Relaxed structures: amorphous Si51Mg33Y16 oxide

A learned potential made each cell by melting and quenching, and set its density. DFT then relaxed only the atoms.

A cell of the glass (Mg10O48Si16Y4), relaxed in r2SCAN:
78
Lattice="10.0392 0 0 0 10.0392 0 0 0 10.0392" pbc="T T T"
Y 4.621 4.711 0.037
O 6.687 5.794 0.065
O 7.485 8.361 0.151
O 1.306 1.174 0.441
Mg 1.049 3.245 0.351
O 5.142 2.481 0.584
Mg 8.418 5.264 1.097
O 3.928 6.552 1.14
Mg 3.606 8.59 1.28
Si 8.453 8.374 1.476
O 9.38 9.697 1.521
Si 0.895 0.146 1.616
O 9.292 7.003 1.607
O 7.534 2.034 1.666
O 1.787 8.846 1.792
O 5.534 0.197 1.94
Si 5.926 1.824 1.863
O 9.994 3.095 2.243
O 2.554 3.248 2.417
O 7.336 8.433 2.654
Si 8.413 2.888 2.774
O 7.848 4.4 2.8
Si 4.077 6.452 2.771
Mg 0.951 7.281 2.829
O 4.698 8.027 2.962
O 1.078 0.988 3.072
O 5.078 5.253 3.138
Si 5.942 9.098 3.07
Si 1.273 2.664 3.183
O 5.538 2.389 3.311
O 2.651 6.369 3.493
Mg 4.052 3.549 3.74
O 8.403 2.035 4.15
O 0.17 6.019 4.241
O 9.889 8.582 4.213
Mg 6.805 5.29 4.254
O 6.046 9.584 4.582
O 1.163 3.038 4.722
Si 9.379 7.202 4.923
O 7.768 6.936 4.968
Y 9.982 0.567 5.097
Mg 1.752 5.136 5.052
Y 6.391 1.733 5.335
O 3.575 4.251 5.528
O 4.185 1.36 5.573
O 6.155 3.948 5.637
O 5.28 6.355 5.992
O 8.049 0.282 6.237
Si 4.922 4.803 6.314
Y 6.424 8.156 6.256
O 1.688 0.386 6.484
O 9.847 7.349 6.489
Si 3.29 0.639 6.662
O 4.02 9.174 7.041
O 1.825 5.32 7.068
O 9.084 4.855 7.331
Mg 2.647 3.496 7.384
O 8.181 2.469 7.743
Si 9.356 6.41 7.689
Si 8.035 0.8 7.832
O 4.614 4.438 7.893
O 3.291 1.59 8.027
O 7.867 7.044 8.013
O 6.463 0.545 8.167
O 0.762 2.862 8.182
Si 9.301 3.532 8.28
O 9.318 0.201 8.526
Mg 1.075 0.904 8.487
Si 1.891 5.935 8.538
O 5.527 7.64 8.492
Si 4.035 8.346 8.452
O 2.927 7.202 8.606
O 0.395 6.531 8.904
Mg 4.878 1.103 9.166
Si 6.875 7.176 9.307
O 2.356 4.732 9.571
O 3.98 9.407 9.645
O 9.237 3.999 9.838

A cell of the glass (Mg10O49Si15Y6), relaxed in r2SCAN:
80
Lattice="10.1491 0 0 0 10.1491 0 0 0 10.1491" pbc="T T T"
O 2.582 8.89 0.017
Si 6.848 4.985 0.106
O 1.516 1.459 0.386
O 2.86 4.445 0.418
O 4.103 6.802 0.578
Y 0.403 8.317 0.608
O 5.214 9.2 0.586
Si 10.106 1.696 0.723
O 6.486 1.362 1.006
O 1.445 6.552 1.172
Si 2.885 5.868 1.251
Y 6.83 7.618 1.318
O 0.128 3.035 1.621
O 9.645 0.346 1.669
O 6.712 5.333 1.698
Y 2.661 2.834 1.865
Y 8.977 4.609 2.141
O 8.855 7.071 2.1
Si 6.188 2.267 2.309
O 4.885 3.192 2.356
O 3.371 5.441 2.73
O 7.572 2.95 2.781
Mg 5.393 5.09 3.224
O 0.357 8.686 3.206
Si 9.895 0.087 3.292
O 5.77 7.159 3.347
O 5.971 1.153 3.495
Si 9.656 7.277 3.503
O 0.862 1.199 3.651
O 0.269 5.845 3.669
O 1.967 3.494 3.952
O 4.412 9.255 4.182
O 8.64 0.172 4.298
Mg 2.224 5.483 4.396
Si 5.035 0.514 4.647
Si 4.926 7.736 4.592
Si 0.899 2.524 4.661
O 8.752 7.363 4.806
O 9.6 3.259 4.857
O 6.658 4.423 4.91
O 3.836 1.527 4.999
Y 7.608 2.242 4.981
O 3.75 6.753 5.131
Mg 9.418 5.398 5.506
Mg 7.694 8.842 5.524
O 6.169 0.441 5.825
O 5.843 8.006 5.951
O 1.409 1.841 6.051
O 1.083 5.521 6.181
Si 3 1.686 6.421
Si 6.796 4.654 6.541
O 1.372 8.141 6.638
O 8.052 5.632 6.927
O 7.274 3.134 7.035
Mg 4.502 6.865 7.045
O 3.408 3.023 7.164
O 5.436 5.179 7.223
O 8.756 8.873 7.232
O 3.33 0.401 7.337
Si 1.494 6.576 7.292
Mg 5.21 9.762 7.383
Si 0.169 8.619 7.63
O 2.854 6.166 8.011
O 0.207 7.042 8.37
O 4.57 8.25 8.449
Mg 8.233 6.904 8.462
Y 4.022 4.243 8.67
O 6.412 0.456 8.784
O 0.489 9.7 8.759
Mg 7.651 2.846 8.964
Mg 8.382 10.041 8.986
Mg 2.421 0.442 9.153
O 6.666 6.433 9.569
O 9.032 1.654 9.662
O 5.968 3.784 9.657
O 4.084 1.37 9.992
Si 4.023 8.245 9.955
O 8.428 8.373 9.978
Si 5.481 0.619 10.119
O 8.387 4.473 10.094

A cell of the glass (Mg10O48Si16Y4), relaxed in r2SCAN:
78
Lattice="10.0392 0 0 0 10.0392 0 0 0 10.0392" pbc="T T T"
O 2.171 9.334 0.538
O 7.087 8.148 0.598
O 9.937 0.208 0.695
O 6.853 0.715 0.696
Si 0.67 8.82 0.748
O 3.846 1.569 0.759
Mg 1.706 1.277 0.868
Si 6.051 9.387 1.015
O 6.517 4.856 1.099
O 0.312 3.08 1.219
Mg 7.539 6.602 1.748
O 3.676 3.868 1.947
O 1.675 5.675 2.139
O 0.341 8.001 2.106
Si 3.862 2.231 2.2
O 9.173 5.697 2.337
O 5.437 9.31 2.481
Mg 9.382 3.772 2.718
O 2.447 1.565 2.82
Si 3.015 5.121 2.821
O 4.204 6.205 2.805
Si 0.437 6.531 2.793
Y 5.738 4.438 3.118
O 5.115 2.16 3.2
Mg 4.11 8.11 3.235
O 6.823 6.425 3.588
O 2.483 9.023 3.812
O 7.631 3.581 3.872
Si 2.227 0.537 4.097
Mg 5.696 0.414 4.18
O 2.922 4.454 4.269
O 0.683 6.632 4.382
O 0.727 0.517 4.661
O 9.986 3.762 4.712
O 4.895 8.774 4.947
Si 7.181 6.709 5.133
Si 8.454 4.015 5.189
O 3.272 1.098 5.265
O 7.19 0.505 5.385
O 8.076 8.043 5.4
O 8.079 5.474 5.719
Y 1.031 8.395 5.733
Y 1.63 4.927 5.847
Mg 9.857 1.63 5.945
O 3.09 6.916 5.921
O 5.786 6.594 5.989
Si 4.527 7.699 6.039
Si 7.844 9.429 6.304
O 8.353 3.037 6.512
O 1.475 2.383 6.707
Si 2.615 1.241 6.777
O 9.321 9.946 6.854
O 0.598 6.646 7.197
O 2.202 9.803 7.305
O 3.114 4.501 7.567
O 4.474 8.109 7.598
O 7.206 8.941 7.724
O 3.76 1.837 7.868
Mg 3.739 6.263 8.008
Si 7.957 3.028 8.114
O 7.075 1.74 8.388
Si 3.379 3.287 8.565
O 7.241 4.37 8.633
O 9.418 2.827 8.843
Si 0.848 6.674 8.791
Mg 6.014 7.904 8.792
Mg 3.18 8.911 8.945
O 5.345 6.105 9.111
O 2.38 7.014 9.108
Y 8.38 0.075 9.223
O 4.826 3.549 9.364
O 0.393 5.208 9.412
Mg 5.357 1.378 9.464
O 2.009 3.027 9.45
O 0.009 7.907 9.542
Si 5.972 4.741 9.606
Si 0.491 3.638 9.77
O 4.982 9.339 9.798

A cell of the glass (Mg10O49Si15Y6), relaxed in r2SCAN:
80
Lattice="10.1491 0 0 0 10.1491 0 0 0 10.1491" pbc="T T T"
O 1.867 0.197 0.025
O 4.36 8.742 0.114
Mg 7.464 0.783 0.187
O 1.991 2.859 0.19
O 7.302 5.143 0.209
Si 0.907 6.377 0.422
O 1.772 7.701 0.431
O 4.347 4.115 0.764
Si 1.861 1.476 1.017
O 7.832 2.649 0.973
Y 5.424 6.223 0.99
O 7.181 7.635 1.169
Mg 4.82 2.155 1.461
O 0.361 1.459 1.726
O 0.175 5.758 1.732
O 8.782 9.678 1.703
Y 2.912 8.972 1.863
O 3.12 1.295 1.988
O 3.612 6.831 2.12
Si 7.943 8.385 2.348
Si 10.035 0.162 2.643
O 6.187 1.202 2.556
O 1.083 9.353 2.985
Y 8.467 2.744 3.121
Si 9.541 5.979 3.157
O 8.982 7.486 3.187
O 5.342 5.532 3.371
O 4.44 9.292 3.435
O 2.797 4.677 3.462
O 8.323 4.946 3.469
Si 3.785 6.003 3.496
O 6.983 8.992 3.482
Si 5.814 10.113 3.495
O 0.526 3.184 3.859
O 9.362 0.84 3.97
Si 1.441 4.419 4.321
O 0.551 5.801 4.286
Mg 6.548 4.943 4.749
O 6.904 2.948 4.822
O 3.357 6.897 4.79
O 5.717 0.476 5.065
Y 0.895 1.595 5.441
O 2.73 0.573 5.633
Y 3.958 8.989 5.661
Si 6.229 1.84 5.786
O 1.889 4.149 5.863
Mg 2.417 6.098 6.33
O 5.618 5.406 6.531
O 5.875 8.078 6.536
O 5.065 2.426 6.696
O 7.375 1.128 6.778
O 9.371 2.81 6.766
Mg 3.385 1.541 7.303
O 0.718 6.167 7.278
Si 5.264 6.801 7.344
Mg 7.304 9.19 7.266
O 3.636 7.171 7.452
O 1.451 1.769 7.619
Si 8.333 2.092 7.75
O 8.595 7.785 7.661
Mg 5.383 3.939 7.87
Y 0.883 3.888 7.971
Si 10.128 7.407 8
O 0.958 8.706 8.005
O 4.134 9.96 8.022
O 3.453 3.831 8.427
O 7.265 3.136 8.54
Mg 0.614 0.378 8.705
O 8.9 1.026 8.83
O 5.796 6.559 8.858
Mg 2.776 8.467 8.945
O 6.685 9.42 9.094
Si 5.129 9.865 9.348
Mg 7.728 7.005 9.443
O 9.524 3.92 9.451
O 9.816 6.782 9.547
O 1.938 5.273 9.893
O 5.374 1.171 10.032
Si 8.03 3.785 9.965
Si 3.04 4.048 9.978

A cell of the glass (Mg10O48Si16Y4), relaxed in r2SCAN:
78
Lattice="10.0392 0 0 0 10.0392 0 0 0 10.0392" pbc="T T T"
O 6.513 0.118 0.418
O 9.735 1.833 0.769
O 0.397 4.523 0.867
O 2.478 2.409 0.97
Mg 1.448 0.784 1.224
Mg 8.182 0.731 1.331
O 7.305 5.081 1.327
O 8.908 8.462 1.281
O 1.466 7.211 1.701
Mg 5.572 8.939 1.681
O 4.1 7.746 2.035
O 3.061 4.641 2.099
Si 3.098 3.027 2.312
O 7.281 2.156 2.411
O 4.609 2.465 2.494
Mg 1.173 5.439 2.525
Si 2.583 8.038 2.539
Mg 8.225 3.937 2.694
Si 8.433 8.002 2.747
O 6.81 7.779 2.824
O 2.216 9.627 2.757
Y 5.35 5.625 3.026
O 5.632 0.152 3.202
Si 5.915 1.751 3.169
O 8.662 9.483 3.482
O 2.08 2.457 3.565
O 0.052 4.202 3.578
O 9.171 6.788 3.581
O 2.442 7.215 3.995
O 9.585 1.749 4.106
O 7.297 5.041 4.075
Si 0.664 2.95 4.344
O 4.474 4.31 4.499
Si 9.193 0.306 4.748
O 6.016 2.2 4.721
O 4.989 6.885 4.766
Si 8.303 6.013 4.887
Y 6.133 8.778 4.871
Y 2.543 0.537 5.041
Si 3.511 7.323 5.222
Si 4.931 3.158 5.497
O 3.839 8.918 5.486
O 0.451 9.835 5.534
O 7.666 7.351 5.613
O 7.819 0.222 5.678
O 3.692 2.187 5.934
O 0.968 2.975 5.916
O 9.062 5.329 6.164
O 2.858 6.491 6.45
O 5.71 3.612 6.86
Mg 9.475 3.507 7.197
Mg 8.75 7.118 7.305
Si 7.895 0.374 7.351
Mg 2.38 2.695 7.404
O 2.238 0.583 7.499
O 8.935 1.567 7.552
Mg 0.39 9.815 7.571
O 0.743 7.728 7.685
O 6.323 0.396 7.79
Si 2.237 7.042 7.844
O 8.604 9.078 7.918
O 3.275 8.244 8.26
Si 5.271 3.718 8.419
O 3.671 3.771 8.532
O 0.883 3.232 8.71
Si 2.834 9.723 8.734
O 6.109 4.979 9.027
O 2.002 6.058 9.075
O 8.432 6.332 9.153
Si 5.7 0.827 9.255
O 5.788 2.428 9.295
O 8.47 3.743 9.322
O 4.153 0.335 9.408
O 1.534 9.567 9.727
Si 7.568 5.086 9.771
Mg 2.357 4.305 9.921
Si 9.915 3.26 10.002
Y 0.238 7.372 9.963

A cell of the glass (Mg10O49Si15Y6), relaxed in r2SCAN:
80
Lattice="10.1491 0 0 0 10.1491 0 0 0 10.1491" pbc="T T T"
O 5.299 1.101 0.231
O 2.472 2.169 0.295
Mg 8.145 3.107 0.409
Y 4.404 3.167 0.351
O 8.201 1.15 0.514
O 4.28 6.638 0.471
Si 3.32 7.797 0.882
O 8.138 6.494 1.138
Mg 0.873 9.6 1.113
Si 7.906 9.828 1.103
Y 6.201 5.809 1.242
O 4.175 9.14 1.211
O 9.688 3.46 1.496
Si 5.04 0.285 1.581
Mg 1.136 2.464 1.685
O 9.19 9.106 1.804
O 4.527 4.443 2.074
O 2.317 7.726 2.237
O 6.516 9.865 2.168
O 1.654 0.638 2.552
O 4.296 1.163 2.723
Mg 9.081 7.081 2.664
Si 9.135 3.939 2.947
O 7.521 4.041 2.895
O 2.307 3.024 3.197
O 5.396 6.572 3.3
Si 2.773 1.473 3.404
O 9.864 5.348 3.372
Si 4.481 5.225 3.489
Si 2.59 7.409 3.835
O 2.976 5.81 3.887
O 9.673 2.857 4.082
O 7.866 7.472 4.171
Y 5.983 8.743 4.296
O 3.625 8.418 4.546
O 4.975 4.202 4.609
Mg 6.877 3.9 4.724
O 1.163 7.323 4.662
Y 1.196 4.397 4.79
O 2.984 1.353 5.007
O 7.632 0.481 5.067
Mg 9.526 1.088 5.144
O 0.605 9.706 5.567
Mg 4.162 2.841 5.745
Si 7.892 6.857 5.666
O 5.256 0.163 5.855
Si 0.514 8.171 5.937
O 7.52 5.32 5.962
Si 6.635 0.975 6.241
O 6.256 2.609 6.222
O 2.853 4.233 6.344
O 9.271 7.441 6.339
O 6.568 7.707 6.293
O 0.004 4.383 6.548
Y 3.153 9.782 6.457
O 9.585 1.747 6.972
O 4.589 6.121 7.056
O 1.611 8.028 7.202
Si 9.906 3.219 7.59
Si 3.436 5.051 7.595
Si 5.605 7.275 7.604
O 7.088 0.65 7.766
Y 6.661 4.302 7.951
O 4.807 8.589 8.045
O 2.825 0.988 8.056
O 4.359 3.993 8.431
O 1.065 2.984 8.536
O 2.345 5.88 8.474
O 8.6 3.407 8.606
O 6.659 6.523 8.609
Mg 8.858 0.913 8.677
Si 1.467 7.236 8.685
Mg 5.891 9.921 8.988
Si 1.753 1.611 9.083
O 10.113 7.13 9.074
O 0.577 0.576 9.598
Mg 8.313 7.275 9.566
O 2.178 8.169 9.897
O 7.388 8.997 9.946
O 6.449 3.969 10.135
